Relaxed point defects in V3GaC (Cmcm)

Each is one defect in a periodic cell, named by the atoms that it adds and removes. Nearby atoms may have rearranged, and its site needn't be the most stable one. Unless it was free, the lattice is the bulk crystal's, which may come from another functional.

Pb in place of one Ga atom (C16Ga15PbV48), relaxed in r2SCAN:
80
Lattice="5.9421 0 -7.9382 -5.9421 0 -7.9382 0 10.1712 0" pbc="T T T"
V 0 3.753 -15.536
V 0 0.444 -13.892
Pb 0 7.535 -13.892
V 0 3.753 -12.247
V -1.524 8.927 -12.174
V 1.524 8.927 -12.174
C 0 0.026 -11.904
C -1.495 5.056 -11.895
C 1.495 5.056 -11.895
V -1.485 1.325 -11.573
V 1.485 1.325 -11.573
V -2.968 6.375 -11.59
V 2.968 6.375 -11.59
V 0 6.308 -11.456
Ga -2.971 2.58 -9.923
Ga 0 2.592 -9.919
Ga 2.971 2.58 -9.923
V -1.489 4.667 -9.912
V 1.489 4.667 -9.912
Ga -4.439 7.686 -9.931
Ga -1.503 7.686 -9.914
Ga 1.503 7.686 -9.914
Ga 4.439 7.686 -9.931
V -2.971 9.802 -9.923
V 0 9.779 -9.918
V 2.971 9.802 -9.923
V -4.457 1.325 -8.272
V -1.477 1.319 -8.267
V 1.477 1.319 -8.267
V 4.457 1.325 -8.272
V -2.975 6.375 -8.256
V 0 6.402 -8.273
V 2.975 6.375 -8.256
C -4.448 5.056 -7.951
C 4.448 5.056 -7.951
C -2.95 0.033 -7.94
C 0 0.007 -7.936
C 2.95 0.033 -7.94
C -1.48 5.09 -7.938
C 1.48 5.09 -7.938
V -4.418 8.927 -7.671
V 4.418 8.927 -7.671
V -2.954 3.766 -7.621
V 0 3.784 -7.604
V 2.954 3.766 -7.621
V -1.48 8.876 -7.613
V 1.48 8.876 -7.613
V -2.961 0.411 -5.954
V 0 0.406 -5.954
V 2.961 0.411 -5.954
Ga -4.435 2.502 -5.954
Ga -1.474 2.5 -5.954
Ga 1.474 2.5 -5.954
Ga 4.435 2.502 -5.954
V -4.4 5.344 -5.954
V 4.4 5.344 -5.954
V -1.474 5.488 -5.954
V 1.474 5.488 -5.954
Ga -2.954 7.58 -5.954
Ga 0 7.59 -5.954
Ga 2.954 7.58 -5.954
V -2.954 3.766 -4.287
V 0 3.784 -4.303
V 2.954 3.766 -4.287
V -1.48 8.876 -4.294
V 1.48 8.876 -4.294
C -2.95 0.033 -3.968
C 0 0.007 -3.971
C 2.95 0.033 -3.968
C -1.48 5.09 -3.97
C 1.48 5.09 -3.97
V -1.477 1.319 -3.64
V 1.477 1.319 -3.64
V 0 6.402 -3.634
Ga 0 2.592 -1.988
V -1.489 4.667 -1.995
V 1.489 4.667 -1.995
V 0 9.779 -1.989
V 0 6.308 -0.451
C 0 0.026 -0.003
